Relaxed structures: Fm-3m Pd(110) on C2/c BiO2(100)

8 cells of Pd(110) on 3 of BiO2(100), with [1-10] along [001]; the film is strained by +0.9% and −0.6% in the plane and +0.2% along its normal. The learned potential PET-MAD placed the film on the substrate, for up to three pairs of terminations. DFT then relaxed up to 6 Å on each side of the interface, with the rest of the substrate held and the rest of the film rigid, and the same atoms of each slab alone.

The interface (Bi48O96Pd72), relaxed in r2SCAN+rVV10:
216
Lattice="0 5.5623 0 -15.4957 0 0 0 0 48" pbc="T T F"
Bi -11.799 1.939 6.567
Bi -6.634 1.939 6.567
Bi -1.468 1.939 6.567
O -10.861 3.796 7.036
O -5.696 3.796 7.036
O -0.531 3.796 7.036
O -15.094 1.126 7.098
O -9.929 1.126 7.098
O -4.764 1.126 7.098
O -13.138 3.048 8.063
O -7.973 3.048 8.063
O -2.808 3.048 8.063
O -12.486 0.514 8.18
O -7.32 0.514 8.18
O -2.155 0.514 8.18
Bi -14.261 1.476 8.943
Bi -9.096 1.476 8.943
Bi -3.931 1.476 8.943
Bi -11.565 4.289 8.892
Bi -6.4 4.289 8.892
Bi -1.234 4.289 8.892
O -10.652 2.612 9.827
O -5.487 2.612 9.827
O -0.322 2.612 9.827
O -15.114 5.327 9.783
O -9.949 5.327 9.783
O -4.784 5.327 9.783
O -12.466 4.745 10.701
O -7.3 4.745 10.701
O -2.135 4.745 10.701
O -13.372 1.957 10.756
O -8.207 1.957 10.756
O -3.041 1.957 10.756
Bi -11.693 1.066 11.836
Bi -6.528 1.066 11.836
Bi -1.363 1.066 11.836
Bi -14.133 3.847 11.836
Bi -8.968 3.847 11.836
Bi -3.802 3.847 11.836
O -13.351 0.163 12.932
O -8.186 0.163 12.932
O -3.021 0.163 12.932
O -12.475 2.945 12.932
O -7.31 2.945 12.932
O -2.144 2.945 12.932
O -15.162 2.335 13.905
O -9.996 2.335 13.905
O -4.831 2.335 13.905
O -10.665 5.116 13.905
O -5.499 5.116 13.905
O -0.334 5.116 13.905
Bi -14.204 0.657 14.765
Bi -9.039 0.657 14.765
Bi -3.874 0.657 14.765
Bi -11.622 3.438 14.765
Bi -6.457 3.438 14.765
Bi -1.291 3.438 14.765
O -12.579 1.76 15.625
O -7.414 1.76 15.625
O -2.249 1.76 15.625
O -13.247 4.541 15.625
O -8.082 4.541 15.625
O -2.917 4.541 15.625
O -15.057 1.15 16.598
O -9.892 1.15 16.598
O -4.727 1.15 16.598
O -10.769 3.931 16.598
O -5.604 3.931 16.598
O -0.438 3.931 16.598
Bi -11.55 0.247 17.694
Bi -6.385 0.247 17.694
Bi -1.22 0.247 17.694
Bi -14.276 3.028 17.694
Bi -9.111 3.028 17.694
Bi -3.946 3.028 17.694
O -10.769 2.126 18.79
O -5.604 2.126 18.79
O -0.438 2.126 18.79
O -15.057 4.907 18.79
O -9.892 4.907 18.79
O -4.727 4.907 18.79
O -13.247 1.516 19.764
O -8.082 1.516 19.764
O -2.917 1.516 19.764
O -12.579 4.297 19.764
O -7.414 4.297 19.764
O -2.249 4.297 19.764
Bi -11.622 2.619 20.624
Bi -6.457 2.619 20.624
Bi -1.291 2.619 20.624
Bi -14.204 5.4 20.624
Bi -9.039 5.4 20.624
Bi -3.874 5.4 20.624
O -10.665 0.941 21.483
O -5.499 0.941 21.483
O -0.334 0.941 21.483
O -15.162 3.722 21.483
O -9.996 3.722 21.483
O -4.831 3.722 21.483
O -13.351 0.331 22.457
O -8.186 0.331 22.457
O -3.021 0.331 22.457
O -12.475 3.112 22.457
O -7.31 3.112 22.457
O -2.144 3.112 22.457
Bi -14.133 2.209 23.553
Bi -8.968 2.209 23.553
Bi -3.802 2.209 23.553
Bi -11.693 4.991 23.553
Bi -6.528 4.991 23.553
Bi -1.363 4.991 23.553
O -12.428 1.329 24.569
O -7.214 1.32 24.624
O -13.372 4.088 24.649
O -3.108 4.136 24.611
O -2.155 1.302 24.692
O -8.161 4.069 24.713
O -9.934 0.754 25.535
O -10.743 3.585 25.517
O -15.107 0.69 25.584
O -0.41 3.524 25.631
O -5.598 3.628 25.727
O -4.743 0.941 26.394
Bi -11.535 1.854 26.355
Bi -1.142 1.777 26.526
Bi -6.617 1.953 26.517
Bi -14.241 4.535 26.509
Bi -9.167 4.594 26.514
Bi -3.836 4.518 26.553
O -12.559 0.188 27.206
O -13.24 2.787 27.177
O -8.411 2.771 27.235
O -2.817 2.849 27.286
O -7.619 0.22 27.384
O -2.269 0.228 27.39
O -10.8 2.198 28.338
O -0.122 2.158 28.354
Bi -3.964 1.411 28.533
O -5.984 2.215 28.548
O -9.989 5.02 28.501
O -14.718 5.047 28.554
O -4.439 4.858 28.668
Bi -13.609 1.338 28.857
Bi -8.968 1.274 28.964
Pd -11.348 2.178 30.448
Pd -7.026 2.274 30.437
Pd -11.178 4.886 30.35
Pd -0.029 2.165 30.542
Pd -15.311 4.846 30.51
Pd -7.269 4.979 30.525
Pd -3.545 4.824 30.592
Pd -3.422 2.143 30.872
Pd -13.247 0.727 31.774
Pd -9.282 0.777 31.78
Pd -13.253 3.54 31.783
Pd -9.261 3.541 31.766
Pd -1.595 0.688 32.009
Pd -5.427 0.751 31.966
Pd -5.429 3.57 32.004
Pd -1.603 3.575 32.057
Pd -11.262 2.155 33.144
Pd -11.259 4.932 33.142
Pd -15.106 2.143 33.239
Pd -7.411 2.163 33.221
Pd -15.09 4.929 33.263
Pd -7.421 4.947 33.273
Pd -3.532 4.945 33.332
Pd -3.523 2.155 33.425
Pd -13.163 0.767 34.596
Pd -9.359 0.772 34.595
Pd -13.163 3.543 34.6
Pd -9.355 3.546 34.594
Pd -5.493 0.771 34.671
Pd -1.542 0.764 34.679
Pd -5.49 3.554 34.682
Pd -1.548 3.553 34.693
Pd -15.137 2.16 36.024
Pd -11.263 2.16 36.024
Pd -7.389 2.16 36.024
Pd -3.515 2.16 36.024
Pd -15.137 4.941 36.024
Pd -11.263 4.941 36.024
Pd -7.389 4.941 36.024
Pd -3.515 4.941 36.024
Pd -13.199 0.769 37.37
Pd -9.325 0.769 37.37
Pd -5.451 0.769 37.37
Pd -1.577 0.769 37.37
Pd -13.199 3.55 37.37
Pd -9.325 3.55 37.37
Pd -5.451 3.55 37.37
Pd -1.577 3.55 37.37
Pd -15.136 2.161 38.743
Pd -11.262 2.161 38.743
Pd -7.388 2.161 38.743
Pd -3.514 2.161 38.743
Pd -15.136 4.942 38.743
Pd -11.262 4.942 38.743
Pd -7.388 4.942 38.743
Pd -3.514 4.942 38.743
Pd -13.198 0.768 40.155
Pd -9.324 0.768 40.155
Pd -5.45 0.768 40.155
Pd -1.576 0.768 40.155
Pd -13.198 3.549 40.155
Pd -9.324 3.549 40.155
Pd -5.45 3.549 40.155
Pd -1.576 3.549 40.155
Pd -15.134 2.157 41.422
Pd -11.261 2.157 41.422
Pd -7.387 2.157 41.422
Pd -3.513 2.157 41.422
Pd -15.134 4.938 41.422
Pd -11.261 4.938 41.422
Pd -7.387 4.938 41.422
Pd -3.513 4.938 41.422

The strained slab of Fm-3m Pd(110) alone (Pd72), relaxed in r2SCAN+rVV10:
72
Lattice="0 5.5623 0 -15.4957 0 0 0 0 24" pbc="T T F"
Pd -15.122 2.165 6.607
Pd -11.248 2.165 6.607
Pd -7.374 2.165 6.607
Pd -3.5 2.165 6.607
Pd -15.123 4.946 6.607
Pd -11.247 4.946 6.607
Pd -7.374 4.947 6.607
Pd -3.499 4.947 6.607
Pd -13.185 0.773 7.857
Pd -9.311 0.774 7.858
Pd -5.437 0.773 7.857
Pd -1.563 0.774 7.858
Pd -13.185 3.555 7.857
Pd -9.311 3.555 7.858
Pd -5.437 3.555 7.857
Pd -1.563 3.555 7.858
Pd -15.122 2.163 9.275
Pd -11.248 2.163 9.275
Pd -7.374 2.163 9.275
Pd -3.501 2.163 9.275
Pd -15.122 4.944 9.275
Pd -11.248 4.944 9.275
Pd -7.374 4.944 9.275
Pd -3.501 4.944 9.275
Pd -13.185 0.771 10.629
Pd -9.311 0.771 10.629
Pd -5.438 0.771 10.629
Pd -1.564 0.771 10.629
Pd -13.185 3.552 10.629
Pd -9.312 3.552 10.629
Pd -5.438 3.553 10.629
Pd -1.564 3.552 10.629
Pd -15.122 2.162 12.009
Pd -11.248 2.162 12.009
Pd -7.374 2.162 12.009
Pd -3.5 2.162 12.009
Pd -15.122 4.943 12.009
Pd -11.248 4.943 12.009
Pd -7.374 4.943 12.009
Pd -3.5 4.943 12.009
Pd -13.184 0.771 13.355
Pd -9.31 0.771 13.355
Pd -5.436 0.771 13.355
Pd -1.562 0.771 13.355
Pd -13.184 3.553 13.355
Pd -9.31 3.553 13.355
Pd -5.436 3.553 13.355
Pd -1.562 3.553 13.355
Pd -15.121 2.163 14.728
Pd -11.247 2.163 14.728
Pd -7.373 2.163 14.728
Pd -3.499 2.163 14.728
Pd -15.121 4.945 14.728
Pd -11.247 4.945 14.728
Pd -7.373 4.945 14.728
Pd -3.499 4.945 14.728
Pd -13.183 0.771 16.14
Pd -9.309 0.771 16.14
Pd -5.435 0.771 16.14
Pd -1.561 0.771 16.14
Pd -13.183 3.552 16.14
Pd -9.309 3.552 16.14
Pd -5.435 3.552 16.14
Pd -1.561 3.552 16.14
Pd -15.119 2.16 17.407
Pd -11.245 2.16 17.407
Pd -7.372 2.16 17.407
Pd -3.498 2.16 17.407
Pd -15.119 4.941 17.407
Pd -11.245 4.941 17.407
Pd -7.372 4.941 17.407
Pd -3.498 4.941 17.407
